Relaxed structures: I41/amd TbVO4(100) on P42/nmc ZrO2(101)

1 cell of TbVO4(100) on 2 of ZrO2(101), with [001] along [10-1]; the film is strained by +0.9% and +0.5% in the plane and −0.1% along its normal. The learned potential PET-MAD placed the film on the substrate, for up to three pairs of terminations. DFT then relaxed up to 6 Å on each side of the interface, with the rest of the substrate held and the rest of the film rigid, and the same atoms of each slab alone.

The interface (104 O, 12 Tb, 12 V and 28 Zr atoms), relaxed in r2SCAN+rVV10:
156
Lattice="0 6.3232 0 -7.1917 0 0 0 0 56" pbc="T T F"
O -5.413 5.756 7.541
O -1.818 5.756 7.541
O -7.19 2.259 7.756
O -3.594 2.259 7.756
Zr -5.399 1.315 8.37
Zr -1.803 1.315 8.37
Zr -7.173 4.576 8.487
Zr -3.577 4.576 8.487
O -5.387 3.701 9.059
O -1.791 3.701 9.059
O -3.604 0.112 9.318
O -0.009 0.112 9.318
O -5.399 1.537 10.454
O -1.803 1.537 10.454
O -7.187 4.298 10.722
O -3.591 4.298 10.722
Zr -5.392 3.415 11.315
Zr -1.796 3.415 11.315
Zr -7.19 0.289 11.369
Zr -3.594 0.289 11.369
O -5.393 5.743 11.941
O -1.797 5.743 11.941
O -3.597 2.171 12.221
O -0.001 2.171 12.221
O -5.394 3.611 13.404
O -1.798 3.611 13.404
O -3.596 0.022 13.699
O 0 0.022 13.699
Zr -3.596 2.328 14.291
Zr 0 2.328 14.291
Zr -5.394 5.489 14.291
Zr -1.798 5.489 14.291
O -5.394 1.471 14.883
O -1.798 1.471 14.883
O -3.596 4.206 15.178
O 0 4.206 15.178
O -5.394 5.655 16.362
O -1.798 5.655 16.362
O -3.596 2.067 16.657
O 0 2.067 16.657
Zr -5.394 1.211 17.249
Zr -1.798 1.211 17.249
Zr -3.596 4.372 17.249
Zr 0 4.372 17.249
O -5.394 3.516 17.841
O -1.798 3.516 17.841
O -3.596 6.251 18.136
O 0 6.251 18.136
O -5.394 1.377 19.32
O -1.798 1.377 19.32
O -3.596 4.112 19.615
O 0 4.112 19.615
Zr -3.596 0.094 20.207
Zr 0 0.094 20.207
Zr -5.394 3.256 20.207
Zr -1.798 3.256 20.207
O -5.394 5.561 20.799
O -1.798 5.561 20.799
O -3.596 1.973 21.094
O 0 1.973 21.094
O -5.394 3.397 22.267
O -1.798 3.382 22.269
O -3.576 6.202 22.564
O -0.02 6.203 22.564
Zr -5.394 5.301 23.103
Zr -1.798 5.26 23.114
Zr -7.182 2.158 23.192
Zr -3.606 2.157 23.191
O -5.394 1.269 23.797
O -1.798 1.361 23.936
O -7.186 4.056 23.973
O -3.602 4.054 23.972
O -5.393 5.403 25.143
O -1.799 5.377 25.139
O -7.077 2.141 25.672
O -3.71 2.142 25.674
Zr -5.394 0.877 26.119
Zr -1.8 0.902 26.134
Zr -3.592 4.262 26.083
Zr -0.004 4.261 26.084
O -3.526 6.199 26.737
O -0.07 6.199 26.734
O -1.798 3.741 27.122
O -5.395 4.027 27.248
O -5.394 0.846 28.228
O -1.798 1.32 28.24
Tb -5.394 4.979 29.424
V -1.798 0.196 29.547
Tb -1.798 3.375 29.46
O -3.113 5.436 29.518
O -0.483 5.436 29.517
V -5.394 1.88 29.584
O -6.725 2.943 29.595
O -4.063 2.943 29.595
O -5.395 0.71 30.812
O -1.797 1.313 30.824
O -1.798 3.885 31.733
O -5.395 4.491 31.718
Tb -5.394 0.22 33.05
O -6.709 2.303 33.035
O -4.08 2.302 33.031
V -5.394 3.394 33.031
V -1.799 4.984 33.041
O -3.115 6.074 33.041
O -0.482 6.072 33.045
Tb -1.798 1.831 33.056
O -1.804 3.883 34.351
O -5.389 4.487 34.35
O -5.393 0.716 35.282
O -1.8 1.326 35.282
V -1.806 0.227 36.596
V -5.388 1.817 36.594
O -6.708 2.896 36.592
O -4.078 2.922 36.598
Tb -1.799 3.388 36.596
Tb -5.396 4.978 36.596
O -3.117 5.446 36.6
O -0.486 5.471 36.592
O -5.4 0.721 37.91
O -1.793 1.325 37.91
O -1.797 3.878 38.84
O -5.396 4.488 38.841
Tb -5.395 0.227 40.155
Tb -1.8 1.817 40.155
O -6.713 2.284 40.159
O -4.082 2.309 40.151
V -5.402 3.389 40.155
V -1.792 4.979 40.153
O -3.112 6.058 40.151
O -0.482 6.084 40.157
O -1.804 3.883 41.469
O -5.389 4.487 41.469
O -5.393 0.716 42.4
O -1.8 1.326 42.4
V -1.799 0.223 43.7
V -5.395 1.821 43.699
O -6.711 2.905 43.688
O -4.079 2.906 43.695
Tb -1.8 3.396 43.718
Tb -5.396 4.971 43.717
O -3.116 5.464 43.697
O -0.484 5.46 43.691
O -5.399 0.703 45.003
O -1.796 1.342 45.003
O -1.794 3.898 45.93
O -5.397 4.467 45.929
Tb -5.397 0.172 47.169
Tb -1.8 1.865 47.17
V -5.394 3.387 47.3
V -1.799 4.976 47.302
O -4.086 2.248 47.351
O -6.705 2.251 47.356
O -3.109 6.114 47.352
O -0.49 6.116 47.36
O -1.805 3.814 48.486
O -5.393 4.548 48.484

The strained slab of I41/amd TbVO4(100) alone (48 O, 12 Tb and 12 V atoms), relaxed in r2SCAN+rVV10:
72
Lattice="0 6.3232 0 -7.1917 0 0 0 0 33.6" pbc="T T F"
O -5.394 0.648 6.665
O -1.798 1.374 6.665
O -6.704 2.938 7.809
O -4.084 2.939 7.809
O -3.108 5.408 7.811
O -0.488 5.407 7.81
V -1.798 0.222 7.858
V -5.394 1.8 7.857
Tb -1.798 3.336 7.981
Tb -5.394 5.009 7.981
O -5.394 0.731 9.228
O -1.797 1.292 9.229
O -1.798 3.854 10.166
O -5.395 4.492 10.166
Tb -5.394 0.225 11.456
Tb -1.798 1.798 11.456
O -6.711 2.295 11.479
O -4.077 2.293 11.475
V -5.393 3.377 11.472
V -1.799 4.969 11.472
O -3.115 6.053 11.475
O -0.481 6.052 11.479
O -1.804 3.872 12.776
O -5.388 4.476 12.775
O -5.392 0.705 13.706
O -1.799 1.315 13.707
V -1.805 0.216 15.021
V -5.387 1.806 15.019
O -6.707 2.885 15.017
O -4.077 2.911 15.022
Tb -1.798 3.377 15.02
Tb -5.395 4.967 15.021
O -3.117 5.434 15.025
O -0.485 5.46 15.017
O -5.399 0.71 16.335
O -1.792 1.314 16.334
O -1.796 3.867 17.265
O -5.395 4.477 17.266
Tb -5.394 0.215 18.579
Tb -1.8 1.806 18.58
O -6.712 2.273 18.584
O -4.081 2.298 18.576
V -5.401 3.378 18.58
V -1.791 4.967 18.578
O -3.111 6.047 18.576
O -0.481 6.072 18.581
O -1.804 3.872 19.894
O -5.388 4.476 19.893
O -5.392 0.705 20.824
O -1.799 1.315 20.825
V -1.798 0.212 22.125
V -5.394 1.81 22.123
O -6.71 2.894 22.113
O -4.078 2.894 22.12
Tb -1.799 3.385 22.143
Tb -5.395 4.96 22.141
O -0.483 5.449 22.116
O -3.116 5.452 22.122
O -5.399 0.692 23.428
O -1.795 1.331 23.428
O -1.793 3.887 24.355
O -5.396 4.456 24.354
Tb -5.396 0.161 25.593
Tb -1.8 1.853 25.595
V -5.394 3.376 25.724
V -1.798 4.965 25.727
O -6.704 2.24 25.78
O -4.085 2.237 25.775
O -3.108 6.102 25.777
O -0.489 6.104 25.785
O -1.804 3.803 26.91
O -5.392 4.536 26.909
